Relaxed structures: P21/c Bi2O3(010) on C2/c CaAl4O7(110)

2 cells of Bi2O3(010) on 2 of CaAl4O7(110), with [101] along [1-10]; the film is strained by +4.4% and −2.1% in the plane and −0.9% along its normal. The learned potential PET-MAD placed the film on the substrate, for up to three pairs of terminations. DFT then relaxed up to 6 Å on each side of the interface, with the rest of the substrate held and the rest of the film rigid, and the same atoms of each slab alone.

The interface (48 Al, 40 Bi, 12 Ca and 144 O atoms), relaxed in r2SCAN+rVV10:
244
Lattice="-1.8391 7.5744 0 -10.882 0 0 0 0 56" pbc="T T F"
O -8.18 5.923 7.51
O -2.739 5.923 7.51
Al -6.741 5.222 7.99
Al -1.3 5.222 7.99
O -8.783 1.911 8.136
O -3.342 1.911 8.136
O -10.96 6.343 8.269
O -5.519 6.343 8.269
Ca -10.498 0.714 8.461
Ca -5.057 0.714 8.461
Al -9.336 6.052 8.821
Al -3.895 6.052 8.821
O -6.693 3.77 8.901
O -1.252 3.77 8.901
Al -8.315 2.975 9.349
Al -2.874 2.975 9.349
O -9.422 4.41 9.607
O -3.981 4.41 9.607
O -8.618 7.305 9.785
O -3.177 7.305 9.785
Al -10.949 3.699 10.266
Al -5.508 3.699 10.266
O -10.568 2.017 10.493
O -5.127 2.017 10.493
O -7.83 2.376 10.95
O -2.389 2.376 10.95
Al -7.275 0.711 11.121
Al -1.834 0.711 11.121
O -11.472 4.668 11.581
O -6.031 4.668 11.581
O -10.686 7.552 11.664
O -5.245 7.552 11.664
Al -9.997 1.298 11.987
Al -4.556 1.298 11.987
O -6.133 0.564 12.495
O -0.692 0.564 12.495
Al -10.789 5.973 12.494
Al -5.348 5.973 12.494
Ca -7.759 3.783 12.908
Ca -2.318 3.783 12.908
O -9.178 5.653 13.087
O -3.737 5.653 13.087
O -9.487 2.272 13.31
O -4.046 2.272 13.31
Al -8.072 6.856 13.739
Al -2.631 6.856 13.739
O -11.899 6.198 13.843
O -6.458 6.198 13.843
O -6.34 3.363 14.739
O -0.899 3.363 14.739
Al -10.167 2.705 14.843
Al -4.726 2.705 14.843
O -8.752 7.289 15.272
O -3.311 7.289 15.272
O -9.06 3.908 15.495
O -3.619 3.908 15.495
Ca -10.479 5.778 15.674
Ca -5.038 5.778 15.674
O -10.274 1.424 16.089
O -4.833 1.424 16.089
Al -7.446 3.602 16.086
Al -2.005 3.602 16.086
Al -6.401 0.691 16.597
Al -0.96 0.691 16.597
O -7.553 2.015 16.908
O -2.112 2.015 16.908
O -6.766 4.92 16.981
O -1.325 4.92 16.981
Al -9.122 1.302 17.444
Al -3.681 1.302 17.444
O -10.479 7.202 17.649
O -5.038 7.202 17.649
O -7.759 7.543 18.12
O -2.318 7.543 18.12
Al -7.277 5.869 18.326
Al -1.836 5.869 18.326
O -9.633 2.251 18.789
O -4.192 2.251 18.789
O -8.846 5.156 18.861
O -3.405 5.156 18.861
Al -9.998 6.48 19.172
Al -4.557 6.48 19.172
Al -8.953 3.569 19.683
Al -3.512 3.569 19.683
O -11.566 5.747 19.68
O -6.125 5.747 19.68
Ca -5.92 1.393 20.096
Ca -0.479 1.393 20.096
O -7.339 3.262 20.275
O -1.898 3.262 20.275
O -9.487 7.456 20.497
O -4.046 7.456 20.497
Al -11.674 4.465 20.927
Al -6.232 4.465 20.927
O -10.06 3.808 21.031
O -4.619 3.808 21.031
O -9.941 0.973 21.926
O -4.501 0.973 21.926
Al -8.328 0.315 22.03
Al -2.887 0.315 22.03
O -6.912 4.899 22.46
O -1.471 4.899 22.46
O -7.221 1.518 22.682
O -1.78 1.518 22.682
Ca -8.64 3.388 22.861
Ca -3.199 3.388 22.861
O -10.256 6.59 23.235
Al -11.054 1.211 23.269
Al -5.597 1.225 23.283
O -4.798 6.602 23.3
Al -6.368 5.847 23.793
Al -11.824 5.885 23.76
O -10.436 2.561 24.142
O -7.501 7.194 24.06
O -2.084 7.21 24.142
O -4.907 2.525 24.215
Al -9.061 6.454 24.543
O -8.576 4.793 24.737
Al -3.676 6.518 24.696
O -3.226 4.843 24.968
O -5.946 5.123 25.338
O -11.305 5.185 25.271
Al -10.929 3.491 25.505
Al -5.384 3.473 25.59
O -9.502 7.386 25.901
O -4.215 7.489 26.021
O -6.963 2.734 26.134
O -1.605 2.886 26.182
Al -8.113 4.121 26.281
Al -2.753 4.227 26.563
O -9.667 3.307 26.728
Al -7.071 1.098 26.896
Al -1.767 1.269 26.938
O -4.309 3.402 27.028
Ca -11.397 6.732 27.027
Ca -6.028 6.595 27.346
O -11.005 0.956 27.47
O -5.525 0.905 27.671
O -7.689 5.044 27.691
O -2.158 5.323 27.773
Al -9.795 2.084 28.013
O -8.378 1.058 28.051
O -2.844 1.389 28.291
Al -4.419 2.108 28.317
Bi -7.41 3.506 29.319
O -5.03 6.097 29.323
Bi -2.986 6.784 29.439
O -9.597 3.026 29.475
O -4.834 2.769 29.91
Bi -2.126 3.271 30.526
Bi -9.116 7.191 30.502
O -0.988 1.382 30.693
O -11.382 7.332 30.749
O -7.444 4.928 30.828
O -7.349 1.675 31.032
O -2.755 5.592 31.197
O -5.122 0.096 31.418
Bi -5.677 5.944 31.428
Bi -10.008 1.96 31.49
O -11.338 4.017 31.658
Bi -5.276 2.158 31.919
O -3.09 2.587 32.3
Bi -11.754 6.016 32.444
O -9.499 6.415 32.476
O -10.851 0.846 33.372
Bi -8.484 4.335 33.418
O -6.333 4.77 33.359
Bi -2.129 0.498 33.456
O -8.249 2.255 34.495
O -3.701 6.091 34.541
Bi -6.967 0.222 34.579
Bi -2.451 3.975 34.604
O -4.216 0.104 34.722
O -10.576 3.891 34.722
O -1.997 1.772 35.164
O -8.357 5.559 35.164
Bi -10.125 1.691 35.321
Bi -5.604 5.478 35.321
O -4.319 3.347 35.391
O -10.679 7.134 35.391
Bi -4.044 1.361 36.457
Bi -10.405 5.149 36.457
O -6.235 1.015 36.557
O -1.714 4.802 36.557
O -9.416 2.9 37.319
O -4.894 6.688 37.319
Bi -7.222 3.252 37.422
Bi -2.701 7.039 37.422
O -1.143 1.451 38.492
O -7.504 5.238 38.492
Bi -2.421 3.584 38.56
Bi -8.782 7.372 38.56
O -5.178 3.661 38.706
O -11.538 7.448 38.706
O -7.397 1.997 39.157
O -2.876 5.784 39.157
Bi -10.151 2.076 39.31
Bi -5.629 5.863 39.31
O -5.073 0.417 39.383
O -11.433 4.204 39.383
Bi -5.352 2.41 40.447
Bi -11.713 6.197 40.447
O -3.165 2.765 40.552
O -9.525 6.553 40.552
O -10.864 0.86 41.31
O -6.342 4.648 41.31
Bi -2.171 0.512 41.412
Bi -8.532 4.299 41.412
Bi -6.971 0.183 42.544
O -8.256 2.312 42.475
Bi -2.45 3.97 42.544
O -3.734 6.099 42.475
O -4.216 0.104 42.705
O -10.576 3.891 42.705
O -1.997 1.772 43.146
O -8.357 5.559 43.146
Bi -10.125 1.691 43.303
Bi -5.604 5.478 43.303
O -4.319 3.347 43.373
O -10.679 7.134 43.373
Bi -4.058 1.383 44.414
Bi -10.419 5.17 44.414
O -6.217 1.08 44.49
O -1.695 4.868 44.49
O -9.42 2.855 45.414
O -4.899 6.642 45.414
Bi -7.149 3.183 45.471
Bi -2.627 6.97 45.471
O -1.017 1.494 46.432
O -7.378 5.281 46.432
Bi -2.419 3.42 46.64
Bi -8.78 7.207 46.64
O -5.223 3.57 46.743
O -11.584 7.358 46.743
O -7.429 1.881 47.124
O -2.907 5.668 47.124
Bi -10.039 2.086 47.276
Bi -5.518 5.873 47.276
O -5.032 0.35 47.416
O -11.392 4.138 47.416
Bi -5.218 2.228 48.417
Bi -11.578 6.016 48.417
O -3.182 2.678 48.473
O -9.543 6.465 48.473

The strained slab of P21/c Bi2O3(010) alone (40 Bi and 60 O atoms), relaxed in r2SCAN+rVV10:
100
Lattice="-1.8391 7.5744 0 -10.882 0 0 0 0 33.6" pbc="T T F"
O -9.385 3.003 7.286
Bi -7.345 3.457 7.338
O -4.863 6.79 7.287
Bi -2.823 7.245 7.338
O -1.182 1.542 8.335
O -7.542 5.329 8.335
Bi -2.532 3.61 8.468
Bi -8.892 7.396 8.467
O -9.688 0.008 8.619
O -5.167 3.795 8.62
O -7.348 2.105 9.011
O -2.828 5.892 9.011
Bi -10.154 2.263 9.11
Bi -5.633 6.05 9.111
O -5.196 0.407 9.303
O -11.556 4.195 9.303
Bi -5.417 2.497 10.279
O -3.159 2.822 10.31
Bi -11.778 6.285 10.278
O -9.52 6.609 10.309
Bi -2.164 0.507 11.315
O -10.899 0.809 11.255
Bi -8.524 4.294 11.315
O -6.377 4.596 11.255
O -8.27 2.324 12.345
O -3.749 6.111 12.345
Bi -6.957 0.197 12.451
Bi -2.435 3.985 12.451
O -4.229 0.117 12.587
O -10.59 3.904 12.587
O -2.01 1.786 13.028
O -8.37 5.573 13.028
Bi -10.139 1.705 13.186
Bi -5.617 5.492 13.186
O -4.332 3.361 13.256
O -10.693 7.148 13.256
Bi -4.058 1.375 14.322
Bi -10.418 5.162 14.322
O -6.248 1.029 14.421
O -1.727 4.816 14.421
O -9.429 2.914 15.184
O -4.907 6.701 15.184
Bi -7.235 3.266 15.286
Bi -2.714 7.053 15.286
O -1.157 1.465 16.357
Bi -2.434 3.598 16.424
O -7.517 5.252 16.357
Bi -8.795 7.385 16.424
O -5.191 3.675 16.571
O -11.552 7.462 16.571
O -7.411 2.01 17.021
O -2.889 5.798 17.021
O -5.086 0.43 17.248
Bi -10.164 2.09 17.175
O -11.447 4.218 17.248
Bi -5.643 5.877 17.175
Bi -5.365 2.424 18.312
Bi -11.726 6.211 18.312
O -3.178 2.779 18.416
O -9.538 6.566 18.416
O -10.877 0.874 19.175
O -6.356 4.661 19.175
Bi -2.184 0.526 19.277
Bi -8.545 4.313 19.277
O -8.269 2.326 20.339
O -3.748 6.113 20.339
Bi -6.985 0.197 20.409
Bi -2.463 3.984 20.409
O -4.229 0.117 20.569
O -10.59 3.904 20.569
O -2.01 1.786 21.011
O -8.37 5.573 21.011
Bi -10.139 1.705 21.168
O -4.332 3.361 21.238
Bi -5.617 5.492 21.168
O -10.693 7.148 21.238
Bi -4.071 1.397 22.278
Bi -10.432 5.184 22.278
O -6.23 1.094 22.355
O -1.709 4.881 22.355
O -9.433 2.868 23.279
Bi -7.162 3.197 23.335
O -4.912 6.656 23.279
Bi -2.641 6.984 23.335
O -1.031 1.508 24.297
O -7.391 5.295 24.297
Bi -2.432 3.434 24.505
Bi -8.793 7.221 24.505
O -5.237 3.584 24.607
O -11.597 7.371 24.607
O -7.442 1.894 24.988
O -2.921 5.682 24.988
Bi -10.053 2.099 25.14
Bi -5.531 5.887 25.14
O -5.045 0.364 25.281
O -11.406 4.151 25.281
Bi -5.231 2.242 26.281
O -3.195 2.692 26.338
Bi -11.592 6.029 26.281
O -9.556 6.479 26.338
